Relaxed structures: I41/amd LuVO4(100) on Cmc21 Ag2GeS3(100)

1 cell of LuVO4(100) on 1 of Ag2GeS3(100), with [001] along [001]; the film is strained by +3.8% and +0.7% in the plane and −1.1% along its normal. The learned potential PET-MAD placed the film on the substrate, for up to three pairs of terminations. DFT then relaxed up to 6 Å on each side of the interface, with the rest of the substrate held and the rest of the film rigid, and the same atoms of each slab alone.

The interface (16 Ag, 8 Ge, 12 Lu, 48 O, 24 S and 12 V atoms), relaxed in r2SCAN+rVV10:
120
Lattice="6.4303 0 0 0 6.995 0 0 0 57.6" pbc="T T F"
S 0.734 2.043 7.279
S 3.943 4.957 7.274
Ag 3.017 2.766 7.927
Ag 6.223 4.227 7.923
S 4.315 0.989 9.232
Ge 0.211 1.108 9.16
Ge 3.424 5.888 9.158
S 1.099 6.005 9.225
S 0.745 2.107 11.027
Ag 3.218 2.52 11.009
Ag 0.007 4.477 11.01
S 3.961 4.892 11.025
Ag 6.422 1.037 13.239
S 3.93 1.36 13.195
S 0.715 5.635 13.195
Ag 3.207 5.958 13.239
Ge 3.397 2.377 15.041
S 1.06 2.51 15.041
S 4.275 4.485 15.041
Ge 0.181 4.618 15.041
Ag 6.422 1.037 16.843
Ag 3.207 5.958 16.843
S 3.93 1.36 16.887
S 0.715 5.635 16.887
S 0.715 2.138 19.05
S 3.93 4.857 19.05
Ag 3.207 2.46 19.094
Ag 6.422 4.535 19.094
S 4.275 0.988 20.896
Ge 0.181 1.121 20.896
Ge 3.397 5.875 20.896
S 1.06 6.007 20.896
S 0.715 2.138 22.742
Ag 3.207 2.46 22.698
Ag 6.422 4.535 22.698
S 3.93 4.857 22.742
S 0.792 5.703 24.796
Ag 3.297 6.081 24.907
Ag 0.044 1.084 25.009
S 3.993 1.487 25.013
S 4.389 4.619 26.749
Ge 0.314 4.749 26.691
Ge 3.429 2.546 26.844
S 1.108 2.619 26.752
Ag 3.233 6.435 28.032
Ag 6.246 1.032 28.298
S 0.886 5.785 28.474
S 3.911 1.704 28.81
O 0.588 0.729 30.664
O 6.294 3.944 30.675
O 2.166 5.41 31.694
O 4.731 6.256 31.706
O 2.24 2.79 31.842
V 1.056 4.068 31.825
Lu 2.58 0.597 31.93
V 5.862 0.579 31.864
O 4.713 1.867 31.922
Lu 4.361 4.06 31.941
O 0.569 0.521 33.183
O 6.381 4.12 33.182
O 3.137 0.544 34.005
O 3.801 4.111 34.007
Lu 1.083 0.569 35.297
V 4.28 0.574 35.298
O 5.372 1.891 35.292
O 1.57 2.757 35.293
V 2.659 4.076 35.3
Lu 5.862 4.08 35.29
O 1.555 5.379 35.326
O 5.383 6.265 35.319
O 3.142 0.573 36.583
O 3.798 4.074 36.583
O 0.582 0.575 37.428
O 6.357 4.073 37.428
Lu 2.651 0.575 38.722
V 5.873 0.576 38.722
O 4.735 1.85 38.721
O 2.198 2.795 38.72
V 1.066 4.073 38.722
Lu 4.288 4.072 38.722
O 2.2 5.351 38.724
O 4.742 6.293 38.724
O 0.583 0.577 40.016
O 6.357 4.07 40.016
O 3.141 0.576 40.861
O 3.797 4.073 40.861
Lu 1.073 0.575 42.156
V 4.281 0.576 42.155
O 5.416 1.853 42.158
O 1.527 2.796 42.157
V 2.658 4.074 42.155
Lu 5.866 4.073 42.155
O 1.52 5.348 42.154
O 5.414 6.293 42.154
O 3.142 0.573 43.449
O 3.798 4.074 43.449
O 0.582 0.575 44.294
O 6.357 4.073 44.294
Lu 2.673 0.575 45.612
V 5.884 0.576 45.584
O 4.78 1.88 45.584
O 2.156 2.764 45.581
V 1.057 4.073 45.583
Lu 4.271 4.074 45.612
O 2.159 5.379 45.586
O 4.785 6.263 45.586
O 0.583 0.574 46.881
O 6.358 4.069 46.88
O 3.174 0.574 47.753
O 3.77 4.07 47.753
Lu 1.148 0.575 48.964
Lu 5.797 4.073 48.965
V 4.286 0.575 49.114
V 2.657 4.072 49.113
O 5.435 1.88 49.17
O 1.51 2.767 49.169
O 1.505 5.374 49.163
O 5.432 6.263 49.167
O 3.121 0.574 50.287
O 3.819 4.074 50.287

The strained slab of I41/amd LuVO4(100) alone (12 Lu, 48 O and 12 V atoms), relaxed in r2SCAN+rVV10:
72
Lattice="6.4303 0 0 0 6.995 0 0 0 33.6" pbc="T T F"
O 0.611 0.572 7.001
O 6.337 4.07 7.001
O 4.726 1.882 8.124
O 2.221 2.76 8.124
O 2.222 5.38 8.125
O 4.727 6.257 8.125
V 5.874 0.572 8.174
V 1.075 4.07 8.174
Lu 2.559 0.573 8.315
Lu 4.391 4.07 8.315
O 0.568 0.573 9.528
O 6.38 4.069 9.528
O 3.14 0.572 10.372
O 3.809 4.069 10.372
Lu 1.076 0.572 11.645
Lu 5.873 4.069 11.645
V 4.285 0.572 11.662
O 5.383 1.882 11.668
O 1.566 2.759 11.668
V 2.664 4.069 11.662
O 1.565 5.38 11.667
O 5.384 6.256 11.666
O 3.147 0.57 12.944
O 3.803 4.071 12.944
O 0.587 0.572 13.789
O 6.362 4.07 13.789
Lu 2.656 0.572 15.083
V 5.878 0.573 15.083
O 4.74 1.847 15.082
O 2.204 2.792 15.081
V 1.071 4.07 15.083
Lu 4.293 4.069 15.083
O 2.206 5.348 15.085
O 4.747 6.29 15.085
O 0.588 0.574 16.377
O 6.362 4.067 16.377
O 3.147 0.573 17.222
O 3.803 4.069 17.222
Lu 1.078 0.571 18.517
V 4.286 0.573 18.516
O 5.421 1.85 18.519
O 1.532 2.792 18.518
V 2.663 4.07 18.517
Lu 5.871 4.069 18.517
O 1.525 5.345 18.515
O 5.419 6.289 18.515
O 3.147 0.57 19.81
O 3.803 4.071 19.81
O 0.587 0.572 20.656
O 6.362 4.07 20.656
V 5.889 0.573 21.945
O 4.785 1.877 21.945
O 2.161 2.761 21.942
V 1.062 4.07 21.944
O 2.164 5.375 21.947
O 4.79 6.26 21.947
Lu 2.678 0.572 21.973
Lu 4.276 4.071 21.974
O 0.588 0.571 23.242
O 6.363 4.065 23.241
O 3.179 0.571 24.114
O 3.775 4.066 24.114
Lu 1.153 0.572 25.325
Lu 5.802 4.07 25.326
V 4.291 0.572 25.475
O 5.44 1.876 25.531
O 1.516 2.763 25.53
V 2.662 4.069 25.474
O 1.51 5.371 25.524
O 5.437 6.26 25.528
O 3.126 0.571 26.648
O 3.824 4.071 26.648
